Relaxed structures: Cu(111) on ThO2(110) (fluorite structure)

The metal film is strained to fit the substrate, and the learned potential PET-MAD placed it. DFT then relaxed the substrate's upper half and the film's two nearest planes, with the rest of the film rigid.

The substrate's slab alone (40 O and 20 Th atoms), relaxed in r2SCAN+rVV10:
60
Lattice="3.9505 5.5869 0 -11.8516 5.5869 0 0 0 27.6249" pbc="T T F"
O -1.975 1.315 5.5
O -5.926 4.272 5.5
O -1.975 4.272 5.5
O 1.975 4.272 5.5
O -9.876 6.902 5.5
O -5.926 6.902 5.5
O -1.975 6.902 5.5
O -5.926 9.859 5.5
Th 0.001 0.001 5.588
Th -7.9 5.587 5.588
Th -3.95 5.587 5.588
Th 0.001 5.587 5.588
Th -5.925 2.794 7.338
Th -1.975 2.794 7.338
Th 1.976 2.794 7.338
Th -5.925 8.381 7.338
O 0 1.381 7.403
O -7.901 4.206 7.403
O -3.95 4.206 7.403
O 0 4.206 7.403
O -7.901 6.968 7.403
O -3.95 6.968 7.403
O 0 6.968 7.403
O -7.901 9.793 7.403
Th 0 0 9.384
O -1.975 1.397 9.385
O -5.926 4.19 9.384
O -1.975 4.19 9.384
O 1.975 4.19 9.384
Th -7.901 5.587 9.384
Th -3.951 5.587 9.384
Th 0 5.587 9.384
O -9.876 6.984 9.385
O -5.926 6.984 9.385
O -1.975 6.984 9.385
O -5.926 9.777 9.384
O 0.001 1.381 11.366
Th -5.925 2.794 11.431
Th -1.974 2.794 11.431
Th 1.976 2.794 11.431
O -7.901 4.206 11.367
O -3.95 4.206 11.367
O 0 4.206 11.367
O -7.901 6.968 11.366
O -3.95 6.968 11.366
O 0 6.968 11.366
Th -5.925 8.381 11.431
O -7.901 9.792 11.367
Th 0.001 0.001 13.182
Th -7.9 5.588 13.182
Th -3.949 5.588 13.182
Th 0.001 5.588 13.182
O -1.975 1.317 13.27
O -5.926 4.273 13.27
O -1.975 4.273 13.27
O 1.975 4.273 13.27
O -9.876 6.904 13.27
O -5.926 6.904 13.27
O -1.975 6.904 13.27
O -5.926 9.86 13.27

The strained film alone (64 Cu atoms), relaxed in r2SCAN+rVV10:
64
Lattice="3.9505 5.5869 0 -11.8516 5.5869 0 0 0 27.6249" pbc="T T F"
Cu -1.702 0.967 15.557
Cu 0.767 1.666 15.557
Cu -3.43 2.713 15.557
Cu -0.961 3.412 15.557
Cu -7.628 3.761 15.557
Cu 1.508 4.11 15.557
Cu -5.159 4.459 15.557
Cu -2.689 5.158 15.557
Cu -9.356 5.507 15.557
Cu -0.22 5.856 15.557
Cu -6.887 6.205 15.557
Cu -4.418 6.904 15.557
Cu -1.949 7.602 15.557
Cu -8.615 7.951 15.557
Cu -6.146 8.649 15.557
Cu -7.875 10.395 15.557
Cu -0.665 1.976 17.588
Cu 1.804 2.675 17.588
Cu -4.862 3.024 17.588
Cu -2.393 3.722 17.588
Cu 0.076 4.42 17.588
Cu -6.591 4.77 17.588
Cu 2.545 5.119 17.588
Cu -4.122 5.468 17.588
Cu -10.788 5.817 17.588
Cu -1.653 6.166 17.588
Cu -8.319 6.515 17.588
Cu 0.817 6.865 17.588
Cu -5.85 7.214 17.588
Cu -3.381 7.912 17.588
Cu -7.578 8.96 17.588
Cu -5.109 9.658 17.588
Cu -0.369 0.544 19.633
Cu -2.097 2.29 19.633
Cu 0.372 2.988 19.633
Cu -6.295 3.338 19.633
Cu -3.825 4.036 19.633
Cu -1.356 4.734 19.633
Cu -8.023 5.084 19.633
Cu 1.113 5.433 19.633
Cu -5.554 5.782 19.633
Cu -3.085 6.48 19.633
Cu -9.751 6.829 19.633
Cu -0.616 7.179 19.633
Cu -7.282 7.528 19.633
Cu -4.813 8.226 19.633
Cu -9.011 9.274 19.633
Cu -6.541 9.972 19.633
Cu -1.768 0.893 21.689
Cu 0.701 1.592 21.689
Cu -3.496 2.639 21.689
Cu -1.027 3.338 21.689
Cu -7.694 3.687 21.689
Cu 1.442 4.036 21.689
Cu -5.225 4.385 21.689
Cu -2.756 5.084 21.689
Cu -9.422 5.433 21.689
Cu -0.286 5.782 21.689
Cu -6.953 6.131 21.689
Cu -4.484 6.829 21.689
Cu -2.015 7.528 21.689
Cu -8.681 7.877 21.689
Cu -6.212 8.575 21.689
Cu -7.941 10.321 21.689
